Relaxed structures: Si0.9375Ge0.0625/Si0.5Ge0.5 on Si0.625Ge0.375(001)

Each layer is strained to the substrate's lattice, and an alloy is one quasirandom cell.

A superlattice of the two layers (Ge24Si72), relaxed in r2SCAN:
96
Lattice="7.798 0 0 0 7.798 0 0 0 32.8062" pbc="T T T"
Si 0 0 0.69
Si 3.902 3.9 0.658
Si 7.796 3.899 0.695
Si 3.9 7.797 0.652
Si 1.958 0.004 2.014
Si 1.957 3.895 2.01
Si 5.841 3.905 2.021
Si 5.84 7.792 2.016
Si 5.842 1.948 3.358
Si 1.957 1.954 3.357
Si 1.955 5.844 3.352
Si 5.843 5.85 3.371
Si 0.003 1.953 4.691
Si 3.897 1.953 4.711
Si 0.006 5.845 4.701
Si 3.893 5.845 4.712
Si 0.025 0.006 6.027
Si 3.874 0 6.042
Si 0.001 3.893 6.049
Si 3.898 3.899 6.064
Si 1.944 0.005 7.4
Ge 5.854 0.004 7.401
Si 1.944 3.894 7.403
Si 5.854 3.895 7.404
Si 1.924 5.849 8.735
Si 1.948 1.949 8.757
Si 5.85 1.973 8.779
Si 5.874 5.825 8.757
Si 0.005 1.952 10.111
Si 3.894 1.952 10.113
Si 0.004 5.846 10.11
Ge 3.895 5.846 10.112
Si 0 0.001 11.456
Si 3.899 0.025 11.481
Si 0.006 3.898 11.455
Si 3.893 3.874 11.481
Si 1.943 0.003 12.814
Si 5.855 0.006 12.814
Si 1.943 3.896 12.812
Si 5.855 3.893 12.801
Si 5.851 5.842 14.144
Si 1.941 1.954 14.157
Si 5.857 1.956 14.162
Si 1.947 5.844 14.156
Si 0.004 1.971 15.51
Si 3.895 1.971 15.487
Si 3.905 5.827 15.485
Si 7.792 5.827 15.498
Si 3.899 3.899 16.847
Ge 3.9 0 16.862
Si 0 3.902 16.867
Ge 7.797 7.795 16.884
Si 1.958 3.922 18.2
Si 5.84 3.878 18.201
Si 5.839 0.021 18.263
Si 1.959 7.775 18.261
Ge 1.974 1.966 19.598
Si 5.822 1.967 19.588
Si 1.976 5.832 19.589
Ge 5.823 5.832 19.601
Si 3.929 1.98 20.982
Ge 7.764 1.981 20.993
Ge 0.034 5.817 20.994
Si 3.869 5.818 20.984
Ge 3.899 0 22.345
Si 3.899 3.899 22.345
Ge 0 0 22.408
Si 0 3.899 22.404
Ge 1.968 0.032 23.825
Ge 1.965 3.867 23.762
Ge 5.833 3.93 23.762
Ge 5.83 7.766 23.825
Si 1.981 1.969 25.212
Ge 5.818 1.968 25.211
Ge 1.979 5.83 25.211
Si 5.817 5.828 25.212
Ge 0.032 1.983 26.6
Si 3.871 1.983 26.597
Si 3.926 5.815 26.597
Ge 7.766 5.815 26.6
Ge 0 0 28.018
Ge 3.899 0 27.956
Si 0 3.899 28.026
Si 3.899 3.899 27.97
Si 1.965 3.929 29.339
Si 5.832 3.869 29.338
Si 5.83 0.03 29.372
Si 1.968 7.768 29.374
Ge 1.982 1.956 30.715
Si 5.816 1.956 30.723
Si 1.982 5.841 30.724
Ge 5.816 5.843 30.712
Si 3.922 1.954 32.12
Ge 7.772 1.953 32.111
Ge 0.023 5.845 32.111
Si 3.878 5.844 32.118
